Relaxed crystal structures

Nb8Co2Al9 (P-6m2), relaxed in r2SCAN:
{"group": "P-6m2", "cell": {"a": 5.14, "c": 12.858}, "sites": [["Nb", "2h", "1/3", "2/3", 0.1094], ["Nb", "2i", "2/3", "1/3", 0.1924], ["Nb", "2i", "2/3", "1/3", 0.4063], ["Nb", "1b", 0, 0, 0.5], ["Nb", "1d", "1/3", "2/3", 0.5], ["Co", "2g", 0, 0, 0.1526], ["Al", "3j", 0.833, 0.167, 0], ["Al", "6n", 0.1667, 0.8333, 0.3049]]}

Mo2CoAl3 (P63/mmc), relaxed in r2SCAN:
{"group": "P6_3/mmc", "cell": {"a": 5.013, "c": 7.53}, "sites": [["Mo", "4f", "1/3", "2/3", 0.0715], ["Co", "2a", 0, 0, 0], ["Al", "6h", 0.8321, 0.6642, 0.25]]}

Nb2CoAl3 (P4332), relaxed in r2SCAN:
{"group": "P4_332", "cell": {"a": 7.07}, "sites": [["Nb", "8c", -0.0018, -0.0018, -0.0018], ["Co", "4b", 0.625, 0.625, 0.625], ["Al", "12d", 0.125, 0.3597, 0.8903]]}

NbCoAl (P4122), relaxed in r2SCAN:
{"group": "P4_122", "cell": {"a": 4.932, "c": 6.984}, "sites": [["Nb", "4c", 0.2482, 0.2482, 0.375], ["Co", "4a", 0, 0.2318, 0], ["Al", "4b", 0.5, 0.232, 0]]}

NbCoAl (Pnma), relaxed in r2SCAN:
{"group": "Pbnm", "cell": {"a": 4.936, "b": 8.645, "c": 7.927}, "sites": [["Nb", "8d", -0.0049, 0.3338, 0.0625], ["Co", "4a", 0, 0, 0], ["Co", "4c", 0.2457, 0.083, 0.25], ["Al", "4c", 0.0206, 0.8309, 0.25], ["Al", "4c", 0.7424, 0.0826, 0.25]]}

NbCoAl (Pnma), relaxed in r2SCAN:
{"group": "Pnma", "cell": {"a": 6.235, "b": 4.05, "c": 6.99}, "sites": [["Nb", "4c", -0.0069, 0.25, 0.7188], ["Co", "4c", 0.1548, 0.25, 0.0732], ["Al", "4c", 0.7712, 0.25, 0.096]]}

NbCoAl (Pnma), relaxed in r2SCAN:
{"group": "Pbnm", "cell": {"a": 4.951, "b": 8.447, "c": 8.146}, "sites": [["Nb", "8d", 0.0032, 0.3346, 0.0648], ["Al", "4a", 0, 0, 0], ["Al", "4c", 0.2694, 0.0908, 0.25], ["Co", "4c", 0.983, 0.8334, 0.25], ["Co", "4c", 0.7522, 0.0902, 0.25]]}
